ZrW3Ge2 (I4mm)

ZrW3Ge2 was derived from ZrTi3Ge2 (I4mm; itself a constructed crystal) by replacing Ti by W.

How was it computed?
r2SCAN: meta-GGA DFT (our DFT code), gave the structure
PBEsol: plane-wave DFT (our DFT code), relaxed for itself

Computing times, on virtual CPUs of a shared Intel Xeon server
Method | k-points | One run
r2SCAN (our DFT code) | 10×10×10 | 3.5 min on 1 CPU
PBEsol (our DFT code) | 10×10×10 | 2.1 min on 1 CPU
r2SCAN+SOC (our DFT code) | 10×10×10 | 5 min on 2 CPUs
MVS (VASP) | 10×10×10 | not given
HSE06 (our DFT code) | 8×8×8 | 2.6 min on 6 CPUs
One run is the wall time to compute the 6-atom cell from scratch, at fixed geometry with those k-points, plus any analysis of its bands, orbitals and charges, which differs between methods.

A machine-learned potential finds that this structure, once disturbed, distorts and gains at least 35 meV per atom. The plasma energy is the unscreened one, from the bands' slopes on the Fermi surface, which was sampled on a fine grid of its own, and not on the k-mesh. It is not the plasmon's energy, which is shifted by transitions between bands. Among metals that have been measured, Drude fits to optical data mostly come within 10% of such values for simple and noble metals. They are up to about 40% lower for transition metals and their compounds, and lower still for strongly correlated ones. The mean over directions is a root mean square. Spin-orbit coupling can matter with W: in tests on metals with 5d elements, it lowered the plasma energy by 5% typically and 17% at most. The product ρλ of resistivity and mean free path follows from the Fermi surface alone, which was sampled on a fine grid of its own, and not on the k-mesh. It assumes one mean free path λ for all electrons, and gives neither ρ nor λ by itself. The smaller it is, the less resistivity a thin film's or wire's surfaces add. As a guide to real films it is rough: among metals that have been measured, fits to resistivity against thickness match it for some, and are larger for most, at times tenfold. The mean over directions is a harmonic one, and can be far from the value in any one direction: here the values in the basal plane and along c differ by a factor of up to 1.9. Spin-orbit coupling can matter with W: in tests on W and Pt, it raised ρλ by 10 to 25%.

Where are the atoms?
The crystal is tetragonal (I4mm). Its primitive cell in extended XYZ format, in Å:
6
Lattice="0 -3.938 0 -3.938 0 0 1.969 -1.969 -6.6807" pbc="T T T"
W -1.969 -1.969 -2.264
W -1.969 -3.938 -4.187
W 0 -1.969 -4.187
Ge 0 -3.938 -6.082
Ge 0 -3.938 -2.362
Zr -1.969 -1.969 -6.418

What does the calculation predict?
Formation energy (eV/atom): r2SCAN gives −0.033, PBEsol gives −0.065
Volume per atom (Å³): r2SCAN gives 17.27, PBEsol gives 16.82
Drude plasma energy (mean over directions), in eV: r2SCAN gives 2.28, PBEsol gives 2.54
Resistivity times mean free path, ρλ (mean over directions), in 10⁻¹⁶ Ω m²: r2SCAN gives 42.2, PBEsol gives 30.2

It has no band gap in r2SCAN, and the states at the Fermi level are mainly W d. It has none in HSE06 either.

What is known of its stability?
At 0 K, PBEsol finds no imaginary vibration at the zone centre, though the machine-learned potential PET-MAD-S 1.6 finds it unstable against strain.